Relaxed structures from a DFT study of one H2O molecule in organosilicate glass (SiCOH) with one methyl group to each Si (modelled as Si22C22O33H66)

They can include metastable forms, forms that only their symmetry keeps from distorting, and reference structures, such as a clean host or a free molecule. Many lattices were held, and may come from another functional. Learned potentials proposed many of the starting structures, and made any amorphous part.

A cell of the film with one added H2O (22 C, 68 H, 34 O and 22 Si atoms), relaxed in r2SCAN+rVV10:
146
Lattice="11.0894 -0.0019 -0.0105 -0.0254 12.0279 0.3979 -0.02 0.3939 12.4046" pbc="T T T"
C 5.862 2.075 0.125
H 1.022 1.744 0.235
O 1.323 7.086 0.329
C 0.814 2.806 0.394
O 5.575 4.862 0.577
H 10.867 2.889 0.72
O 6.155 7.38 0.998
H 6.242 1.892 1.135
O 3.514 3.323 1.145
Si 6.335 9.011 1.106
O 3.687 6.576 1.276
H 3.952 9.515 1.437
Si 5.237 6.15 1.52
Si 1.977 3.475 1.65
Si 2.108 6.564 1.661
H 9.4 4.187 1.822
H 8.938 2.476 1.865
H 10.072 7.209 1.882
O 7.713 9.288 1.95
O 1.65 5.039 1.992
C 4.871 9.728 1.995
H 4.96 10.815 2.095
H 10.657 12.059 2.105
H 7.729 3.726 2.177
H 8.558 6.351 2.191
H 0.868 10.872 2.22
C 8.777 3.451 2.339
H 7.474 0.09 2.475
C 9.305 7.013 2.636
H 1.029 0.383 2.699
C 0.312 11.623 2.792
H 2.032 8.7 2.865
O 1.845 2.657 3.047
H 4.76 9.308 3.001
C 1.8 7.658 3.107
Si 8.525 8.587 3.171
C 5.502 5.748 3.3
H 6.103 0.638 3.466
H 6.549 5.545 3.544
H 9.772 6.481 3.467
H 0.769 7.621 3.464
H 4.915 4.864 3.579
O 9.669 9.599 3.682
H 5.178 6.582 3.933
H 2.454 7.368 3.938
C 6.98 12.047 3.861
H 6.671 11.006 3.997
Si 9.166 3.377 4.138
Si 10.559 10.842 4.218
O 10.753 3.244 4.404
O 7.45 8.322 4.377
Si 1.238 2.882 4.545
Si 8.161 0.532 4.8
O 8.341 2.153 4.825
O 8.63 4.724 4.875
H 2.141 5.149 4.871
O 9.6 11.898 4.995
H 3.868 11.957 5.011
H 4.491 1.481 5.246
O 1.373 1.47 5.333
O 0.552 10.261 5.289
C 2.178 4.204 5.422
C 4.042 0.52 5.524
H 3.231 3.913 5.527
H 10.392 7.435 5.553
H 0.171 5.901 5.725
H 6.735 3.086 5.888
Si 7.331 8.139 5.986
H 6.129 4.469 6.122
C 10.471 6.52 6.149
O 5.928 3.526 6.205
Si 8.892 5.574 6.237
H 4.891 7.94 6.166
H 5.41 9.638 6.224
H 1.783 7.905 6.344
Si 2.437 0.803 6.375
H 1.788 4.368 6.433
O 7.607 6.578 6.391
C 5.653 8.623 6.556
H 4.74 12.028 6.556
O 7.504 12.146 6.632
O 8.489 9.065 6.652
Si 0.914 10.145 6.871
H 10.789 6.802 7.157
C 1.925 8.628 7.151
H 2.987 8.883 7.197
O 1.765 11.448 7.332
O 8.902 4.532 7.481
O 2.654 1.799 7.644
H 5.593 8.6 7.65
O 10.634 10.124 7.74
H 3.135 6.035 7.877
H 4.459 4.862 7.981
Si 9.159 9.553 8.04
O 8.987 1.204 8.148
H 1.647 8.143 8.091
H 5.823 1.568 8.24
Si 7.755 12.192 8.238
C 3.881 5.599 8.55
C 6.224 0.651 8.691
O 8.233 10.7 8.709
O 0.362 1.706 8.919
H 4.559 6.397 8.867
H 5.432 11.9 9.009
Si 1.937 2.04 9.085
Si 8.9 4.625 9.112
O 9.22 8.31 9.059
H 6.838 5.92 9.341
Si 9.908 1.72 9.386
H 6.506 4.186 9.396
O 2.08 3.61 9.479
O 9.93 5.816 9.527
O 9.464 3.243 9.737
C 7.203 4.962 9.73
H 3.299 8.624 9.699
H 6.395 0.838 9.756
Si 3.059 4.799 9.988
Si 9.936 7.322 10.13
C 2.735 0.934 10.327
O 0.402 7.785 10.286
H 3.806 1.151 10.387
H 2.595 11.921 10.402
H 7.166 5.009 10.823
O 2.159 5.863 10.833
C 3.085 8.575 10.771
C 9.679 0.658 10.877
O 4.153 4.15 11.004
H 2.828 9.585 11.108
H 9.916 11.645 11.061
H 8.641 0.676 11.228
Si 1.72 7.398 11.152
H 5.595 10.076 11.242
H 2.309 1.032 11.329
H 3.996 8.265 11.292
H 7.333 9.734 11.26
H 7.973 7.206 11.604
H 10.311 1.008 11.699
C 9.048 7.371 11.728
H 0.877 3.718 11.838
C 6.51 10.165 11.838
H 6.702 2.626 11.868
H 6.719 11.234 11.958
H 5.314 1.568 12.201
H 9.183 8.326 12.244
H 9.432 6.582 12.381
Si 4.725 3.931 12.507

A cell of the film with one added H2O (22 C, 68 H, 34 O and 22 Si atoms), relaxed in r2SCAN+rVV10:
146
Lattice="11.0894 -0.0019 -0.0105 -0.0254 12.0279 0.3979 -0.02 0.3939 12.4046" pbc="T T T"
H 1.085 1.714 0.248
C 5.846 2.12 0.182
O 1.248 7.062 0.27
C 0.871 2.781 0.361
O 5.559 4.945 0.488
H 10.911 2.875 0.638
O 6.032 7.509 0.743
Si 6.266 9.107 1.111
H 6.224 1.988 1.201
O 3.535 3.398 1.178
O 3.623 6.603 1.199
Si 5.197 6.257 1.385
H 3.886 9.586 1.491
Si 1.98 3.495 1.642
Si 2.05 6.575 1.604
H 10.735 0.067 1.789
H 8.98 2.521 1.807
H 9.493 4.22 1.803
H 10.044 7.211 1.904
O 1.606 5.053 1.964
O 7.645 9.228 1.975
H 7.797 3.803 2.089
C 4.803 9.721 2.076
H 8.543 6.327 2.194
C 8.83 3.496 2.287
H 4.906 10.788 2.297
H 0.876 10.859 2.258
C 9.276 6.996 2.651
H 1.084 0.327 2.802
H 1.933 8.725 2.786
C 0.343 11.603 2.859
H 7.443 12.007 2.88
O 1.831 2.679 3.039
C 1.753 7.678 3.046
H 4.677 9.195 3.029
C 5.541 5.94 3.167
Si 8.49 8.563 3.194
H 6.585 5.704 3.393
H 0.74 7.603 3.447
H 6.098 0.559 3.452
H 4.932 5.085 3.487
H 9.745 6.461 3.48
O 9.645 9.593 3.642
H 5.261 6.798 3.787
H 2.451 7.423 3.852
C 6.975 11.969 3.87
H 6.668 10.933 4.047
Si 9.15 3.382 4.1
Si 10.543 10.797 4.245
O 10.739 3.27 4.407
O 7.445 8.323 4.422
Si 1.217 2.893 4.537
O 8.353 2.117 4.711
Si 8.157 0.513 4.785
O 8.578 4.708 4.844
H 2.118 5.16 4.874
H 4.407 1.308 5.038
H 3.771 11.731 5.01
O 9.588 11.844 5.032
O 1.358 1.473 5.315
O 0.495 10.169 5.331
C 3.977 0.388 5.449
C 2.167 4.209 5.416
H 3.222 3.923 5.494
H 10.356 7.355 5.576
H 0.119 5.815 5.748
Si 7.305 8.117 6.029
Si 8.823 5.516 6.233
C 10.424 6.438 6.171
H 4.872 7.939 6.154
Si 2.408 0.759 6.339
H 5.4 9.632 6.262
H 1.801 4.365 6.436
O 7.581 6.559 6.417
H 1.807 7.885 6.371
H 4.707 11.969 6.5
C 5.627 8.608 6.58
O 7.504 12.182 6.636
O 8.469 9.036 6.707
Si 0.886 10.092 6.908
H 10.744 6.718 7.179
C 1.939 8.605 7.183
H 2.997 8.877 7.23
O 1.692 11.44 7.328
O 8.802 4.442 7.454
O 2.725 1.764 7.583
H 5.541 8.555 7.671
O 10.631 10.026 7.818
H 3.25 6.08 7.855
H 4.579 4.923 7.998
O 9.1 1.183 8.105
H 1.671 8.11 8.119
Si 9.123 9.54 8.092
Si 7.808 12.234 8.228
H 5.935 1.685 8.275
C 3.971 5.644 8.555
C 6.315 0.755 8.713
O 8.227 10.731 8.719
O 0.481 1.633 8.914
H 4.632 6.441 8.911
Si 2.039 2.046 9.037
H 5.497 12.031 9.031
Si 8.882 4.53 9.081
O 9.073 8.339 9.181
Si 10.021 1.683 9.351
O 2.132 3.636 9.368
O 9.82 5.813 9.435
H 6.702 5.593 9.495
H 6.585 3.826 9.552
O 9.621 3.219 9.681
H 3.383 8.588 9.746
H 6.501 0.926 9.778
C 7.212 4.682 9.822
H 7.091 8.174 9.81
Si 3.085 4.825 9.94
O 6.171 7.931 9.999
Si 9.861 7.27 10.131
O 0.325 7.738 10.229
C 2.909 1.02 10.3
H 3.97 1.286 10.338
H 2.813 11.992 10.416
C 2.945 8.676 10.744
C 9.756 0.625 10.84
O 2.161 5.89 10.759
H 2.503 9.674 10.836
H 7.275 4.718 10.914
O 4.111 4.136 11.003
H 6.121 7.859 10.966
H 10.002 11.612 11.028
Si 1.662 7.405 11.094
H 8.711 0.636 11.168
H 2.492 1.137 11.304
H 5.605 10.435 11.31
H 7.353 10.195 11.395
H 3.76 8.595 11.469
H 10.371 0.975 11.675
H 8.032 6.847 11.723
H 0.974 3.66 11.792
C 9.063 7.208 11.776
H 6.685 2.608 11.915
C 6.472 10.491 11.974
H 5.273 1.608 12.316
H 9.058 8.183 12.272
H 6.607 11.539 12.267
H 9.623 6.516 12.412
Si 4.716 3.98 12.498

A cell of the film with one added H2O (22 C, 68 H, 34 O and 22 Si atoms), relaxed in r2SCAN+rVV10:
146
Lattice="11.0894 -0.0019 -0.0105 -0.0254 12.0279 0.3979 -0.02 0.3939 12.4046" pbc="T T T"
Si 4.739 3.533 0.123
H 1.05 1.732 0.226
C 5.865 2.078 0.166
O 1.302 7.052 0.316
C 0.818 2.783 0.427
O 5.564 4.868 0.575
H 10.878 2.826 0.78
O 6.136 7.388 0.971
Si 6.326 9.018 1.085
H 6.242 1.917 1.181
O 3.517 3.319 1.178
O 3.667 6.572 1.265
H 3.944 9.527 1.43
Si 5.222 6.162 1.509
Si 1.978 3.464 1.678
Si 2.091 6.554 1.657
H 8.91 2.522 1.809
H 9.422 4.221 1.782
H 10.053 7.179 1.855
O 7.709 9.281 1.926
O 1.644 5.03 2.006
C 4.868 9.736 1.984
H 7.735 3.805 2.116
H 8.525 6.336 2.145
H 4.96 10.822 2.088
H 0.812 10.913 2.129
H 10.57 12.064 2.072
C 8.774 3.499 2.288
H 0.955 0.408 2.642
C 9.277 6.986 2.601
C 0.25 11.635 2.733
H 1.961 8.709 2.818
H 7.394 12.02 2.907
H 4.763 9.312 2.99
O 1.856 2.66 3.087
C 1.773 7.665 3.086
Si 8.514 8.565 3.143
C 5.483 5.774 3.291
H 9.73 6.443 3.433
H 6.072 0.551 3.521
H 6.523 5.554 3.547
H 0.75 7.599 3.465
H 4.877 4.902 3.57
O 9.676 9.555 3.659
H 5.168 6.616 3.917
H 2.453 7.416 3.91
C 6.954 11.968 3.909
Si 9.135 3.389 4.093
H 6.659 10.927 4.076
Si 10.551 10.818 4.168
O 7.438 8.308 4.348
O 10.73 3.292 4.373
Si 1.2 2.907 4.562
O 8.364 2.115 4.716
Si 8.172 0.511 4.792
O 8.565 4.706 4.854
H 2.101 5.177 4.908
O 9.597 11.841 4.989
H 3.792 11.914 5.015
H 4.388 1.477 5.134
O 0.59 10.257 5.208
O 1.314 1.507 5.38
C 3.977 0.526 5.493
C 2.126 4.23 5.457
H 10.315 7.419 5.517
H 3.176 3.941 5.576
H 0.097 5.887 5.666
Si 7.286 8.132 5.956
C 10.405 6.501 6.109
H 4.843 7.947 6.085
Si 8.82 5.558 6.212
H 5.368 9.643 6.161
H 1.73 7.851 6.332
Si 2.388 0.799 6.382
O 7.56 6.584 6.386
H 1.721 4.392 6.461
C 5.6 8.625 6.491
H 4.713 12.089 6.524
O 8.422 9.073 6.64
O 7.565 12.193 6.663
Si 0.907 10.12 6.795
H 10.741 6.781 7.111
C 1.913 8.607 7.099
H 2.979 8.851 7.093
O 1.725 11.428 7.308
O 8.846 4.53 7.471
H 5.52 8.597 7.584
O 10.614 10.094 7.643
O 2.638 1.746 7.68
H 3.16 6.001 7.881
H 4.508 4.864 8.026
Si 9.142 9.549 8.001
H 1.669 8.166 8.07
O 9.114 1.17 8.194
H 5.948 1.645 8.3
Si 7.839 12.216 8.26
C 3.89 5.579 8.58
C 6.322 0.706 8.724
O 8.263 10.703 8.713
H 4.541 6.39 8.92
O 9.246 8.318 9.03
H 5.509 11.982 9.009
O 0.463 1.494 9.148
Si 8.972 4.609 9.094
Si 2.014 1.978 9.17
Si 9.975 1.693 9.475
O 2.07 3.573 9.483
H 6.851 5.777 9.478
O 9.975 5.837 9.463
H 6.632 4.03 9.576
O 9.673 3.273 9.664
H 3.307 8.604 9.705
H 0.606 11.243 9.69
H 6.482 0.855 9.796
C 7.308 4.85 9.843
Si 3.041 4.768 10
Si 9.955 7.327 10.095
H 0.529 9.761 10.129
H 4.05 1.29 10.314
O 0.425 7.808 10.264
C 2.995 1.013 10.393
O 0.683 10.661 10.46
H 2.869 11.968 10.597
O 2.115 5.83 10.815
C 3.13 8.513 10.781
H 7.353 4.906 10.935
C 9.512 0.796 11.015
O 4.132 4.134 11.028
H 8.451 0.935 11.245
Si 1.732 7.375 11.15
H 2.911 9.514 11.164
H 7.302 9.722 11.228
H 5.572 10.11 11.238
H 4.046 8.144 11.253
H 9.698 11.754 11.33
H 2.669 1.197 11.421
H 7.992 7.203 11.568
C 9.067 7.358 11.693
C 6.499 10.173 11.818
H 10.088 1.185 11.861
H 6.706 2.627 11.912
H 0.842 3.729 11.886
H 6.741 11.235 11.939
H 9.213 8.308 12.216
H 5.326 1.561 12.255
H 9.446 6.559 12.337

A cell of the film with one added H2O (22 C, 68 H, 34 O and 22 Si atoms), relaxed in r2SCAN+rVV10:
146
Lattice="11.0894 -0.0019 -0.0105 -0.0254 12.0279 0.3979 -0.02 0.3939 12.4046" pbc="T T T"
C 5.891 2.05 0.172
Si 4.773 3.511 0.159
O 1.315 7.063 0.324
H 1.101 1.662 0.352
O 11.062 9.593 0.43
C 0.882 2.726 0.474
H 0.349 8.703 0.531
O 5.598 4.848 0.606
H 10.93 2.813 0.784
O 6.155 7.382 0.944
Si 6.354 9.012 1.032
H 6.276 1.864 1.178
O 3.567 3.301 1.233
O 3.691 6.567 1.243
H 10.567 9.75 1.247
H 3.972 9.556 1.334
Si 5.248 6.164 1.505
Si 2.023 3.454 1.715
Si 2.123 6.546 1.655
H 10.766 0.185 1.823
H 8.943 2.502 1.83
H 9.417 4.211 1.805
H 10.028 7.11 1.863
O 7.731 9.28 1.881
C 4.889 9.753 1.902
O 1.669 5.026 1.99
H 4.995 10.838 2.002
H 7.739 3.759 2.129
H 8.492 6.325 2.229
C 8.782 3.476 2.308
H 1.014 11.104 2.328
C 9.266 6.981 2.635
H 1.988 8.704 2.816
H 1.01 0.526 2.949
H 4.76 9.337 2.909
C 0.369 11.758 2.924
H 7.44 12.074 2.857
O 1.897 2.703 3.149
C 1.796 7.659 3.082
Si 8.55 8.604 3.11
C 5.5 5.827 3.299
H 6.093 0.637 3.42
H 0.769 7.593 3.448
H 9.727 6.471 3.484
O 9.77 9.604 3.482
H 4.86 4.991 3.61
H 6.531 5.57 3.559
C 6.953 12.022 3.838
H 5.224 6.701 3.899
H 2.464 7.409 3.915
H 6.617 10.99 3.975
Si 9.14 3.38 4.115
Si 10.57 10.818 4.218
O 10.74 3.33 4.389
O 7.509 8.444 4.355
Si 1.204 2.938 4.608
O 8.411 2.086 4.745
Si 8.136 0.493 4.783
O 8.539 4.69 4.865
H 3.773 11.952 4.926
H 4.33 1.543 4.989
H 2.106 5.202 4.981
O 9.528 11.748 5.036
O 0.52 10.173 5.295
C 3.976 0.584 5.385
O 1.293 1.523 5.404
C 2.127 4.25 5.522
H 3.177 3.955 5.636
H 10.36 7.367 5.554
H 0.08 5.801 5.697
Si 7.368 8.215 5.959
C 10.41 6.441 6.138
H 4.924 8.132 6.094
Si 8.788 5.559 6.216
H 5.519 9.802 6.24
Si 2.421 0.811 6.345
O 7.568 6.64 6.325
H 1.758 7.858 6.367
H 4.759 12.187 6.384
H 1.725 4.406 6.528
C 5.708 8.762 6.526
O 8.566 9.077 6.641
O 7.449 12.165 6.62
Si 0.925 10.113 6.87
H 10.748 6.701 7.146
C 1.916 8.586 7.168
H 2.984 8.819 7.211
O 1.808 11.418 7.263
O 8.728 4.547 7.484
O 2.713 1.753 7.642
H 5.63 8.69 7.617
O 10.674 10.144 7.782
H 3.191 6.026 7.94
Si 9.191 9.574 8.048
O 8.998 1.207 8.104
H 4.555 4.906 8.056
H 1.627 8.115 8.111
Si 7.754 12.204 8.216
H 5.831 1.583 8.282
C 3.931 5.601 8.627
C 6.238 0.657 8.703
O 8.236 10.714 8.683
O 0.383 1.709 8.845
H 4.572 6.415 8.979
H 5.441 11.912 9.007
Si 1.958 2 9.069
Si 8.863 4.618 9.108
O 9.226 8.337 9.075
Si 9.933 1.718 9.336
O 2.134 3.566 9.475
O 9.898 5.822 9.464
H 6.786 5.853 9.527
H 6.514 4.11 9.601
O 9.499 3.246 9.677
H 3.282 8.623 9.7
H 6.416 0.819 9.771
C 7.215 4.906 9.871
Si 3.084 4.757 10.028
Si 9.922 7.308 10.114
C 2.694 0.862 10.318
O 0.399 7.729 10.28
H 3.767 1.054 10.425
H 2.543 11.859 10.367
C 9.713 0.677 10.839
C 3.068 8.552 10.77
O 2.159 5.814 10.856
H 7.276 4.944 10.963
O 4.149 4.104 11.07
Si 1.719 7.354 11.137
H 2.78 9.548 11.124
H 5.651 10.028 11.145
H 9.99 11.665 11.079
H 8.668 0.679 11.17
H 7.395 9.711 11.206
H 2.228 0.942 11.303
H 3.986 8.257 11.29
H 7.952 7.184 11.57
H 10.318 1.069 11.664
C 9.027 7.331 11.708
C 6.552 10.138 11.757
H 6.727 2.598 11.91
H 0.952 3.61 11.904
H 6.745 11.212 11.864
H 5.337 1.546 12.248
H 9.177 8.284 12.225
H 9.389 6.527 12.356

A cell of the film with one added H2O (22 C, 68 H, 34 O and 22 Si atoms), relaxed in r2SCAN+rVV10:
146
Lattice="11.0894 -0.0019 -0.0105 -0.0254 12.0279 0.3979 -0.02 0.3939 12.4046" pbc="T T T"
Si 4.72 3.493 0.218
H 1.007 1.768 0.282
C 5.818 2.018 0.274
C 0.785 2.827 0.444
O 1.359 7.095 0.366
O 5.56 4.815 0.681
H 10.832 2.898 0.753
O 6.169 7.337 1.046
O 3.474 3.312 1.249
Si 6.347 8.969 1.154
H 6.191 1.845 1.288
O 3.695 6.558 1.357
H 3.963 9.479 1.477
Si 5.242 6.124 1.602
Si 1.929 3.489 1.721
Si 2.112 6.572 1.717
H 8.959 2.493 1.981
H 9.426 4.203 1.967
H 10.066 7.156 2.014
O 7.725 9.256 1.993
C 4.881 9.689 2.038
O 1.62 5.059 2.052
H 4.976 10.776 2.136
H 10.667 12.075 2.175
H 7.743 3.743 2.267
H 8.532 6.332 2.317
H 0.876 10.886 2.284
C 8.786 3.465 2.458
H 1.039 0.394 2.77
C 9.285 6.99 2.76
H 2.032 8.719 2.906
C 0.321 11.636 2.859
H 7.461 12.066 2.94
H 4.764 9.272 3.046
O 1.753 2.674 3.115
C 1.798 7.679 3.152
Si 8.525 8.592 3.242
C 5.513 5.759 3.387
H 6.105 0.577 3.523
H 0.767 7.645 3.51
H 6.554 5.536 3.639
H 9.732 6.469 3.609
H 4.908 4.896 3.69
O 9.684 9.606 3.715
C 6.985 11.99 3.924
H 5.21 6.611 4.007
H 2.451 7.391 3.985
H 6.68 10.947 4.056
Si 9.126 3.363 4.266
Si 10.569 10.84 4.278
O 7.443 8.391 4.452
Si 1.199 2.871 4.636
O 10.708 3.224 4.568
Si 8.152 0.487 4.871
O 8.293 2.113 4.896
O 8.574 4.688 5.025
H 2.102 5.14 4.962
O 9.606 11.886 5.068
H 3.907 11.975 5.063
H 4.456 1.552 5.221
O 0.561 10.246 5.343
O 1.374 1.446 5.394
C 4.069 0.58 5.55
C 2.159 4.188 5.501
H 3.216 3.906 5.576
H 10.417 7.329 5.691
H 0.12 5.759 5.896
H 6.749 2.812 6.035
Si 7.357 8.21 6.064
C 10.45 6.422 6.304
H 4.93 8.075 6.284
Si 2.466 0.8 6.421
Si 8.815 5.573 6.367
H 1.756 7.856 6.39
H 5.481 9.765 6.356
H 1.797 4.339 6.524
O 7.597 6.65 6.463
H 4.811 12.157 6.582
O 6.135 3.208 6.677
C 5.708 8.741 6.671
O 8.566 9.096 6.701
O 7.497 12.088 6.701
Si 0.961 10.126 6.915
H 6.721 3.783 7.192
C 1.942 8.588 7.18
H 3.012 8.815 7.191
H 10.776 6.71 7.307
O 1.848 11.411 7.355
O 8.695 4.571 7.65
O 2.651 1.783 7.704
H 5.664 8.704 7.766
O 10.704 10.133 7.82
H 4.463 4.773 8.038
H 3.181 5.986 7.973
H 1.68 8.126 8.136
Si 9.226 9.561 8.103
O 8.9 1.237 8.223
H 5.73 1.406 8.332
Si 7.73 12.154 8.31
C 3.921 5.519 8.632
C 6.173 0.503 8.768
O 8.299 10.696 8.788
O 0.306 1.757 8.888
H 4.63 6.292 8.942
Si 1.89 2.015 9.124
O 9.279 8.301 9.105
H 5.431 11.708 9.068
Si 8.85 4.644 9.279
Si 9.874 1.731 9.427
O 2.082 3.566 9.566
O 9.931 5.808 9.629
H 6.831 5.967 9.698
H 3.378 8.552 9.733
H 6.337 0.674 9.837
O 9.428 3.24 9.834
H 6.475 4.237 9.757
C 7.213 4.997 10.034
Si 3.081 4.74 10.072
Si 9.989 7.331 10.194
O 0.468 7.755 10.308
C 2.589 0.839 10.363
H 2.429 11.845 10.39
H 3.663 1.013 10.487
C 3.156 8.526 10.805
C 9.728 0.633 10.903
O 2.199 5.827 10.908
O 4.152 4.078 11.106
H 7.266 5.022 11.127
H 2.915 9.545 11.123
H 10.012 11.638 11.062
Si 1.774 7.372 11.196
H 8.696 0.59 11.272
H 2.114 0.913 11.345
H 4.061 8.21 11.336
H 7.349 9.713 11.309
H 5.607 10.039 11.291
H 10.356 0.999 11.721
H 8.062 7.295 11.725
C 9.142 7.439 11.812
H 0.861 3.745 11.893
C 6.52 10.128 11.889
H 6.662 2.546 12.018
H 6.718 11.198 12.022
H 9.316 8.403 12.301
H 5.259 1.513 12.36
H 9.528 6.657 12.473

A cell of the film with one added H2O (22 C, 68 H, 34 O and 22 Si atoms), relaxed in r2SCAN+rVV10:
146
Lattice="11.0894 -0.0019 -0.0105 -0.0254 12.0279 0.3979 -0.02 0.3939 12.4046" pbc="T T T"
H 10.161 3.745 0.239
Si 4.318 3.492 0.588
H 3.947 9.791 0.702
O 5.094 4.89 0.874
Si 6.251 8.936 0.925
O 2.767 3.643 1.004
O 5.874 7.346 1.067
H 6.081 1.89 1.236
H 5.061 11.047 1.274
Si 1.24 3.961 1.429
Si 2.046 6.882 1.436
C 4.793 9.989 1.371
H 4.457 1.21 1.457
C 5.06 2.119 1.549
H 10.499 0.386 1.734
O 1.12 5.567 1.731
H 0.373 8.683 1.723
Si 5.054 6.191 1.856
O 7.474 9.253 1.959
H 0.639 11.183 1.976
H 8.368 6.504 2.089
O 3.513 6.655 2.084
H 2.016 9.207 2.12
H 9.027 2.594 2.17
C 1.307 8.376 2.199
H 9.242 4.348 2.266
H 10.023 7.063 2.335
H 7.624 3.641 2.428
H 4.466 9.815 2.402
H 0.92 0.552 2.649
H 5.07 2.401 2.609
C 8.683 3.503 2.677
C 0.156 11.86 2.687
O 0.916 3.141 2.79
C 9.033 7.015 2.792
H 7.427 11.958 2.953
Si 8.364 8.686 3.186
H 1.102 8.225 3.264
O 9.557 9.743 3.429
H 6.098 0.571 3.485
C 5.726 5.81 3.522
H 6.801 5.633 3.55
H 9.108 6.39 3.686
H 5.242 4.913 3.928
C 6.927 11.923 3.928
H 6.553 10.905 4.066
Si 10.472 10.919 4.057
H 5.513 6.632 4.213
Si 0.932 3.137 4.417
H 4.202 0.52 4.457
Si 8.916 3.338 4.498
O 7.417 8.624 4.519
H 3.04 4.34 4.684
H 1.688 5.476 4.7
Si 8.093 0.405 4.879
O 1.5 1.699 4.925
O 10.489 3.281 4.908
O 8.141 2.017 5.008
C 2.016 4.492 5.047
O 0.492 10.222 5.027
O 9.577 11.898 4.996
H 4.606 2.01 5.327
O 8.261 4.586 5.298
C 4.189 1.002 5.44
H 10.576 6.559 5.45
H 2.89 8.718 5.888
H 4.858 0.439 6.097
Si 2.461 1.041 6.063
H 2.05 4.503 6.141
Si 7.447 8.372 6.122
C 10.34 6.161 6.443
O 7.52 6.784 6.444
Si 8.595 5.57 6.543
Si 1.082 10.212 6.537
H 11.018 5.329 6.647
H 5.073 8.369 6.636
H 5.68 10.038 6.572
H 1.598 7.812 6.695
C 2.17 8.744 6.713
O 8.815 9.049 6.697
O 7.552 11.88 6.714
O 1.931 11.567 6.796
C 5.913 9.021 6.896
H 10.539 6.944 7.176
O 2.369 1.912 7.438
O 10.973 10.192 7.639
H 3.883 4.521 7.738
H 2.724 8.782 7.653
O 8.325 4.787 7.943
H 6.004 9.02 7.988
Si 9.545 9.557 8.046
H 5.665 0.991 8.337
O 8.742 1.26 8.256
Si 7.79 11.995 8.316
H 5.174 3.548 8.443
C 4.512 4.402 8.627
H 5.143 5.29 8.717
O 0.113 2.064 8.781
O 8.61 10.654 8.786
Si 1.708 1.8 8.923
H 5.519 11.262 8.926
H 4.083 7.667 8.988
O 9.76 8.318 9.061
C 6.149 12.133 9.134
Si 9.734 1.821 9.415
Si 8.776 4.794 9.502
H 1.523 11.383 9.598
O 10.082 5.757 9.664
O 2.34 2.989 9.827
O 9.149 3.264 9.926
O 1.024 7.416 9.877
C 3.837 7.986 10.005
H 3.663 9.068 9.993
Si 3.457 4.122 10.111
Si 10.502 7.279 10.068
H 3.122 11.994 10.069
C 2.046 12.198 10.108
H 6.239 12.269 10.215
H 7.158 6.428 10.367
H 6.517 4.793 10.518
C 7.426 5.392 10.606
O 2.674 5.466 10.578
H 4.708 7.787 10.64
Si 2.397 7.063 10.679
C 9.799 0.641 10.833
H 5.974 9.784 10.916
H 10.008 11.663 10.867
H 7.579 2.615 10.964
H 6.053 2.551 11.213
H 7.477 8.905 11.216
H 1.744 12.196 11.161
H 8.833 0.6 11.348
O 6.883 2.069 11.364
O 4.381 3.609 11.374
H 0.413 4.262 11.523
H 10.559 0.918 11.569
C 6.813 9.68 11.61
H 7.37 10.622 11.593
H 7.728 5.363 11.66
C 10.004 7.628 11.804
H 8.925 7.507 11.941
H 10.265 8.649 12.102
O 2.181 7.468 12.234
H 0.11 2.755 12.388
C 0.09 3.845 12.482
H 10.498 6.932 12.489
